Relaxed structures from a DFT study of P on Ru's site at the coherent twin boundary on (10-12) in Ru (P63/mmc)

They can include metastable forms and reference structures, such as a clean host or a free molecule. Learned potentials proposed many of the starting structures, and made any amorphous part.

A guest at one site (PRu263), relaxed in r2SCAN:
264
Lattice="8.1128 -6.3332 0 8.1128 6.3332 0 0 0 34.8499" pbc="T T T"
Ru 2.709 -0.406 0.462
Ru 5.409 -0.4 0.462
Ru 8.113 -0.395 0.46
Ru 10.817 -0.4 0.462
Ru 13.516 -0.405 0.462
Ru 8.113 5.955 0.455
Ru 5.395 -4.161 0.989
Ru 10.83 -4.161 0.989
P 8.113 -4.131 0.966
Ru 5.386 2.186 0.978
Ru 8.113 2.183 0.98
Ru 10.84 2.186 0.978
Ru 6.769 -2.152 2.019
Ru 9.456 -2.152 2.019
Ru 4.057 -2.139 2.018
Ru 12.168 -2.139 2.018
Ru 6.761 4.187 2.016
Ru 9.464 4.187 2.016
Ru 1.37 0.452 2.562
Ru 4.06 0.452 2.559
Ru 6.765 0.454 2.557
Ru 9.461 0.454 2.557
Ru 12.166 0.452 2.559
Ru 14.856 0.452 2.562
Ru 5.405 -3.863 3.622
Ru 8.113 -3.855 3.606
Ru 10.821 -3.863 3.622
Ru 5.41 2.476 3.616
Ru 8.113 2.464 3.61
Ru 10.816 2.476 3.616
Ru 2.693 -1.259 4.096
Ru 5.409 -1.275 4.11
Ru 8.113 -1.284 4.093
Ru 10.817 -1.275 4.11
Ru 13.533 -1.259 4.096
Ru 8.113 5.06 4.108
Ru 1.352 0.718 5.192
Ru 4.057 0.718 5.192
Ru 6.76 0.716 5.186
Ru 9.466 0.716 5.186
Ru 12.168 0.718 5.192
Ru 14.874 0.718 5.192
Ru 4.056 -3.034 5.717
Ru 6.764 -3.033 5.72
Ru 9.461 -3.033 5.72
Ru 12.169 -3.034 5.717
Ru 6.762 3.298 5.719
Ru 9.463 3.298 5.719
Ru 2.704 -1.039 6.685
Ru 5.411 -1.042 6.682
Ru 8.113 -1.034 6.686
Ru 10.815 -1.042 6.682
Ru 13.522 -1.039 6.685
Ru 8.113 5.296 6.688
Ru 8.113 -4.638 7.33
Ru 2.704 1.693 7.33
Ru 5.409 1.7 7.331
Ru 8.113 1.683 7.317
Ru 10.816 1.7 7.331
Ru 13.522 1.693 7.33
Ru 4.056 -2.75 8.638
Ru 6.76 -2.748 8.645
Ru 9.465 -2.748 8.645
Ru 12.169 -2.75 8.638
Ru 1.349 -0.159 8.637
Ru 4.061 -0.161 8.634
Ru 6.754 -0.159 8.637
Ru 9.472 -0.159 8.637
Ru 12.165 -0.161 8.634
Ru 14.876 -0.159 8.637
Ru 6.761 3.586 8.643
Ru 9.465 3.586 8.643
Ru 8.113 -4.64 9.95
Ru 2.704 1.69 9.949
Ru 5.408 1.694 9.947
Ru 10.817 1.694 9.947
Ru 13.522 1.69 9.949
Ru 8.113 1.687 9.951
Ru 2.705 -1.035 10.586
Ru 5.408 -1.034 10.59
Ru 8.113 -1.031 10.586
Ru 10.817 -1.034 10.59
Ru 13.521 -1.035 10.586
Ru 8.113 5.299 10.59
Ru 4.057 -3.033 11.558
Ru 6.76 -3.032 11.557
Ru 9.465 -3.032 11.557
Ru 12.169 -3.033 11.558
Ru 6.761 3.301 11.557
Ru 9.465 3.301 11.557
Ru 1.352 0.719 12.09
Ru 4.056 0.72 12.09
Ru 6.76 0.72 12.091
Ru 9.465 0.72 12.091
Ru 12.169 0.72 12.09
Ru 14.873 0.719 12.09
Ru 2.705 -1.271 13.167
Ru 5.409 -1.27 13.168
Ru 8.113 -1.271 13.168
Ru 10.817 -1.27 13.168
Ru 13.521 -1.271 13.167
Ru 8.113 5.062 13.168
Ru 5.408 -3.86 13.663
Ru 8.113 -3.859 13.662
Ru 10.817 -3.86 13.663
Ru 5.408 2.474 13.663
Ru 8.113 2.474 13.663
Ru 10.817 2.474 13.663
Ru 1.352 0.455 14.72
Ru 4.056 0.455 14.721
Ru 6.761 0.455 14.721
Ru 9.465 0.455 14.721
Ru 12.169 0.455 14.721
Ru 14.874 0.455 14.72
Ru 4.056 -2.138 15.261
Ru 6.761 -2.138 15.262
Ru 9.465 -2.138 15.262
Ru 12.169 -2.138 15.261
Ru 6.761 4.196 15.261
Ru 9.465 4.196 15.261
Ru 5.408 -4.146 16.298
Ru 8.113 -4.146 16.299
Ru 10.817 -4.146 16.298
Ru 5.409 2.187 16.299
Ru 8.113 2.187 16.299
Ru 10.817 2.187 16.299
Ru 2.704 -0.397 16.818
Ru 5.409 -0.396 16.818
Ru 8.113 -0.397 16.818
Ru 10.817 -0.396 16.818
Ru 13.522 -0.397 16.818
Ru 8.113 5.937 16.817
Ru 4.056 -2.417 17.885
Ru 6.761 -2.417 17.885
Ru 9.465 -2.417 17.885
Ru 12.169 -2.417 17.885
Ru 6.761 3.916 17.885
Ru 9.465 3.916 17.885
Ru 6.761 -5.001 18.404
Ru 9.465 -5.001 18.404
Ru 4.056 1.332 18.404
Ru 6.761 1.332 18.404
Ru 9.465 1.332 18.404
Ru 12.169 1.332 18.404
Ru 2.704 -0.675 19.442
Ru 5.409 -0.676 19.442
Ru 8.113 -0.676 19.442
Ru 10.817 -0.676 19.442
Ru 13.521 -0.675 19.442
Ru 8.113 5.657 19.442
Ru 5.409 -3.269 19.983
Ru 8.113 -3.269 19.983
Ru 10.817 -3.269 19.983
Ru 5.409 3.065 19.983
Ru 8.113 3.065 19.982
Ru 10.817 3.065 19.983
Ru 1.352 1.046 21.041
Ru 4.057 1.046 21.04
Ru 6.76 1.046 21.04
Ru 9.465 1.046 21.04
Ru 12.169 1.046 21.04
Ru 14.874 1.046 21.041
Ru 4.056 -1.543 21.535
Ru 6.76 -1.543 21.535
Ru 9.465 -1.543 21.535
Ru 12.169 -1.543 21.535
Ru 6.761 4.79 21.535
Ru 9.465 4.79 21.535
Ru 5.409 -3.533 22.614
Ru 8.113 -3.532 22.614
Ru 10.817 -3.533 22.614
Ru 5.408 2.801 22.613
Ru 8.113 2.8 22.614
Ru 10.817 2.801 22.613
Ru 8.113 -6.114 23.146
Ru 2.704 0.22 23.145
Ru 5.409 0.219 23.145
Ru 8.113 0.219 23.143
Ru 10.817 0.219 23.145
Ru 13.521 0.22 23.145
Ru 4.057 -1.778 24.115
Ru 6.76 -1.779 24.114
Ru 9.466 -1.779 24.114
Ru 12.169 -1.778 24.115
Ru 6.76 4.554 24.114
Ru 9.466 4.554 24.114
Ru 6.76 -4.509 24.757
Ru 9.465 -4.509 24.757
Ru 4.056 1.825 24.757
Ru 6.761 1.825 24.755
Ru 9.465 1.825 24.755
Ru 12.169 1.825 24.757
Ru 5.408 -2.656 26.065
Ru 8.113 -2.655 26.064
Ru 10.817 -2.656 26.065
Ru 2.704 -0.065 26.07
Ru 5.409 -0.067 26.064
Ru 8.113 -0.062 26.071
Ru 10.817 -0.067 26.064
Ru 13.522 -0.065 26.07
Ru 5.41 3.678 26.067
Ru 8.113 3.678 26.066
Ru 10.816 3.678 26.067
Ru 8.113 6.268 26.063
Ru 6.761 -4.508 27.376
Ru 9.464 -4.508 27.376
Ru 4.058 1.825 27.376
Ru 6.761 1.823 27.371
Ru 9.465 1.823 27.371
Ru 12.168 1.825 27.376
Ru 4.056 -1.78 28.017
Ru 6.76 -1.783 28.017
Ru 9.465 -1.783 28.017
Ru 12.169 -1.78 28.017
Ru 6.762 4.552 28.018
Ru 9.464 4.552 28.018
Ru 8.113 -6.11 28.995
Ru 2.705 0.217 28.985
Ru 5.41 0.217 28.986
Ru 8.113 0.218 28.983
Ru 10.816 0.217 28.986
Ru 13.521 0.217 28.985
Ru 5.408 -3.533 29.517
Ru 8.113 -3.534 29.517
Ru 10.817 -3.533 29.517
Ru 5.411 2.798 29.517
Ru 8.113 2.808 29.526
Ru 10.815 2.798 29.517
Ru 4.058 -1.545 30.596
Ru 6.761 -1.544 30.594
Ru 9.464 -1.544 30.594
Ru 12.168 -1.545 30.596
Ru 6.761 4.79 30.599
Ru 9.465 4.79 30.599
Ru 1.353 1.043 31.091
Ru 4.059 1.044 31.092
Ru 6.758 1.043 31.089
Ru 9.467 1.043 31.089
Ru 12.167 1.044 31.092
Ru 14.873 1.043 31.091
Ru 5.406 -3.274 32.146
Ru 8.113 -3.271 32.14
Ru 10.819 -3.274 32.146
Ru 8.113 3.063 32.147
Ru 5.41 3.069 32.155
Ru 10.816 3.069 32.155
Ru 2.705 -0.679 32.686
Ru 5.419 -0.69 32.699
Ru 8.113 -0.675 32.688
Ru 10.806 -0.69 32.699
Ru 13.521 -0.679 32.686
Ru 8.113 5.668 32.701
Ru 6.77 -5.005 33.732
Ru 9.456 -5.005 33.732
Ru 4.059 1.329 33.722
Ru 6.76 1.332 33.729
Ru 9.466 1.332 33.729
Ru 12.167 1.329 33.722
Ru 4.057 -2.419 34.245
Ru 6.767 -2.405 34.232
Ru 9.459 -2.405 34.232
Ru 12.168 -2.419 34.245
Ru 6.765 3.917 34.244
Ru 9.461 3.917 34.244

A guest at one site (PRu263), relaxed in r2SCAN:
264
Lattice="8.1128 -6.3332 0 8.1128 6.3332 0 0 0 34.8499" pbc="T T T"
Ru 5.392 -0.388 0.45
Ru 10.833 -0.388 0.45
Ru 2.728 -0.397 0.461
P 8.113 -0.388 0.494
Ru 13.498 -0.397 0.461
Ru 8.113 5.937 0.46
Ru 8.113 -4.154 0.98
Ru 5.408 -4.144 0.979
Ru 10.818 -4.144 0.979
Ru 5.404 2.192 0.979
Ru 8.113 2.171 0.981
Ru 10.822 2.192 0.979
Ru 6.767 -2.15 2.026
Ru 9.458 -2.15 2.026
Ru 4.057 -2.137 2.016
Ru 12.168 -2.137 2.016
Ru 6.762 4.195 2.019
Ru 9.463 4.195 2.019
Ru 1.353 0.454 2.554
Ru 4.053 0.459 2.561
Ru 6.768 0.46 2.551
Ru 9.458 0.46 2.551
Ru 12.172 0.459 2.561
Ru 14.873 0.454 2.554
Ru 8.113 -3.862 3.616
Ru 5.422 -3.845 3.603
Ru 10.804 -3.845 3.603
Ru 5.407 2.475 3.614
Ru 8.113 2.459 3.6
Ru 10.818 2.475 3.614
Ru 2.702 -1.274 4.103
Ru 5.408 -1.266 4.107
Ru 8.113 -1.271 4.111
Ru 10.818 -1.266 4.107
Ru 13.523 -1.274 4.103
Ru 8.113 5.063 4.107
Ru 1.355 0.719 5.19
Ru 4.055 0.72 5.187
Ru 6.759 0.722 5.188
Ru 9.467 0.722 5.188
Ru 12.171 0.72 5.187
Ru 14.871 0.719 5.19
Ru 4.058 -3.031 5.717
Ru 6.761 -3.03 5.724
Ru 9.464 -3.03 5.724
Ru 12.167 -3.031 5.717
Ru 6.759 3.301 5.715
Ru 9.466 3.301 5.715
Ru 2.704 -1.033 6.687
Ru 5.407 -1.035 6.687
Ru 8.113 -1.026 6.684
Ru 10.819 -1.035 6.687
Ru 13.522 -1.033 6.687
Ru 8.113 5.292 6.681
Ru 8.113 -4.635 7.329
Ru 2.704 1.694 7.328
Ru 5.407 1.697 7.329
Ru 8.113 1.689 7.319
Ru 10.819 1.697 7.329
Ru 13.522 1.694 7.328
Ru 4.058 -2.749 8.641
Ru 6.759 -2.748 8.636
Ru 9.466 -2.748 8.636
Ru 12.168 -2.749 8.641
Ru 1.351 -0.159 8.638
Ru 4.057 -0.16 8.638
Ru 6.76 -0.159 8.638
Ru 9.466 -0.159 8.638
Ru 12.169 -0.16 8.638
Ru 14.875 -0.159 8.638
Ru 6.76 3.587 8.641
Ru 9.466 3.587 8.641
Ru 8.113 -4.64 9.944
Ru 2.704 1.692 9.949
Ru 5.408 1.694 9.946
Ru 8.113 1.694 9.943
Ru 10.818 1.694 9.946
Ru 13.522 1.692 9.949
Ru 2.704 -1.036 10.588
Ru 5.409 -1.036 10.589
Ru 8.113 -1.038 10.588
Ru 10.817 -1.036 10.589
Ru 13.522 -1.036 10.588
Ru 8.113 5.296 10.588
Ru 4.056 -3.034 11.558
Ru 6.76 -3.035 11.559
Ru 9.465 -3.035 11.559
Ru 12.169 -3.034 11.558
Ru 6.761 3.298 11.557
Ru 9.464 3.298 11.557
Ru 1.352 0.718 12.09
Ru 4.057 0.718 12.09
Ru 6.761 0.717 12.089
Ru 9.464 0.717 12.089
Ru 12.169 0.718 12.09
Ru 14.874 0.718 12.09
Ru 2.704 -1.272 13.168
Ru 5.409 -1.272 13.168
Ru 8.113 -1.272 13.169
Ru 10.817 -1.272 13.168
Ru 13.522 -1.272 13.168
Ru 8.113 5.061 13.167
Ru 5.408 -3.861 13.663
Ru 8.113 -3.861 13.662
Ru 10.817 -3.861 13.663
Ru 5.409 2.472 13.662
Ru 8.113 2.472 13.663
Ru 10.817 2.472 13.662
Ru 1.352 0.453 14.72
Ru 4.056 0.453 14.72
Ru 6.761 0.453 14.72
Ru 9.465 0.453 14.72
Ru 12.169 0.453 14.72
Ru 14.873 0.453 14.72
Ru 4.056 -2.14 15.261
Ru 6.761 -2.14 15.262
Ru 9.465 -2.14 15.262
Ru 12.169 -2.14 15.261
Ru 6.761 4.194 15.261
Ru 9.465 4.194 15.261
Ru 5.409 -4.148 16.299
Ru 8.113 -4.148 16.299
Ru 10.817 -4.148 16.299
Ru 5.409 2.185 16.299
Ru 8.113 2.186 16.298
Ru 10.817 2.185 16.299
Ru 2.704 -0.399 16.818
Ru 5.408 -0.399 16.818
Ru 8.113 -0.399 16.818
Ru 10.817 -0.399 16.818
Ru 13.521 -0.399 16.818
Ru 8.113 5.934 16.818
Ru 4.057 -2.419 17.885
Ru 6.761 -2.419 17.885
Ru 9.465 -2.419 17.885
Ru 12.169 -2.419 17.885
Ru 6.761 3.915 17.885
Ru 9.465 3.915 17.885
Ru 6.761 -5.003 18.405
Ru 9.465 -5.003 18.405
Ru 4.056 1.331 18.405
Ru 6.761 1.331 18.405
Ru 9.465 1.331 18.405
Ru 12.169 1.331 18.405
Ru 2.704 -0.677 19.442
Ru 5.409 -0.678 19.442
Ru 8.113 -0.677 19.442
Ru 10.817 -0.678 19.442
Ru 13.521 -0.677 19.442
Ru 8.113 5.656 19.442
Ru 5.409 -3.271 19.983
Ru 8.113 -3.271 19.983
Ru 10.817 -3.271 19.983
Ru 5.409 3.063 19.983
Ru 8.113 3.062 19.982
Ru 10.817 3.063 19.983
Ru 1.352 1.044 21.041
Ru 4.056 1.044 21.041
Ru 6.761 1.044 21.041
Ru 9.465 1.044 21.041
Ru 12.169 1.044 21.041
Ru 14.874 1.044 21.041
Ru 4.056 -1.545 21.535
Ru 6.761 -1.544 21.536
Ru 9.465 -1.544 21.536
Ru 12.169 -1.545 21.535
Ru 6.76 4.789 21.535
Ru 9.465 4.789 21.535
Ru 5.409 -3.535 22.615
Ru 8.113 -3.534 22.614
Ru 10.817 -3.535 22.615
Ru 5.408 2.798 22.614
Ru 8.113 2.799 22.613
Ru 10.817 2.798 22.614
Ru 8.113 -6.116 23.148
Ru 2.704 0.217 23.146
Ru 5.409 0.217 23.146
Ru 8.113 0.217 23.146
Ru 10.817 0.217 23.146
Ru 13.521 0.217 23.146
Ru 4.057 -1.781 24.115
Ru 6.761 -1.781 24.115
Ru 9.465 -1.781 24.115
Ru 12.168 -1.781 24.115
Ru 6.761 4.552 24.114
Ru 9.465 4.552 24.114
Ru 6.759 -4.509 24.757
Ru 9.466 -4.509 24.757
Ru 4.056 1.824 24.757
Ru 6.76 1.824 24.757
Ru 9.465 1.824 24.757
Ru 12.17 1.824 24.757
Ru 5.41 -2.656 26.068
Ru 8.113 -2.656 26.068
Ru 10.816 -2.656 26.068
Ru 2.704 -0.066 26.069
Ru 5.409 -0.066 26.066
Ru 8.113 -0.067 26.064
Ru 10.817 -0.066 26.066
Ru 13.522 -0.066 26.069
Ru 5.408 3.677 26.066
Ru 8.113 3.677 26.066
Ru 10.817 3.677 26.066
Ru 8.113 6.265 26.058
Ru 6.761 -4.514 27.373
Ru 9.464 -4.514 27.373
Ru 4.056 1.825 27.378
Ru 6.76 1.823 27.376
Ru 9.465 1.823 27.376
Ru 12.169 1.825 27.378
Ru 4.055 -1.782 28.02
Ru 6.762 -1.781 28.018
Ru 9.464 -1.781 28.018
Ru 12.171 -1.782 28.02
Ru 6.761 4.553 28.016
Ru 9.465 4.553 28.016
Ru 8.113 -6.11 28.997
Ru 2.703 0.217 28.983
Ru 5.408 0.218 28.985
Ru 8.113 0.219 28.986
Ru 10.818 0.218 28.985
Ru 13.523 0.217 28.983
Ru 5.411 -3.528 29.524
Ru 8.113 -3.534 29.519
Ru 10.814 -3.528 29.524
Ru 5.408 2.8 29.52
Ru 8.113 2.8 29.516
Ru 10.817 2.8 29.52
Ru 4.057 -1.545 30.599
Ru 6.763 -1.545 30.601
Ru 9.462 -1.545 30.601
Ru 12.168 -1.545 30.599
Ru 6.762 4.788 30.594
Ru 9.464 4.788 30.594
Ru 1.352 1.047 31.092
Ru 4.054 1.043 31.087
Ru 6.762 1.045 31.086
Ru 9.463 1.045 31.086
Ru 12.171 1.043 31.087
Ru 14.873 1.047 31.092
Ru 5.409 -3.267 32.146
Ru 10.817 -3.267 32.146
Ru 8.113 3.063 32.15
Ru 8.113 -3.257 32.161
Ru 5.42 3.049 32.158
Ru 10.805 3.049 32.158
Ru 2.702 -0.681 32.685
Ru 5.404 -0.677 32.683
Ru 8.113 -0.681 32.709
Ru 10.821 -0.677 32.683
Ru 13.523 -0.681 32.685
Ru 8.113 5.662 32.69
Ru 6.765 -5.002 33.727
Ru 9.461 -5.002 33.727
Ru 4.052 1.332 33.725
Ru 6.74 1.337 33.721
Ru 9.485 1.337 33.721
Ru 12.174 1.332 33.725
Ru 4.056 -2.418 34.243
Ru 6.769 -2.409 34.239
Ru 9.457 -2.409 34.239
Ru 12.169 -2.418 34.243
Ru 6.762 3.922 34.246
Ru 9.464 3.922 34.246
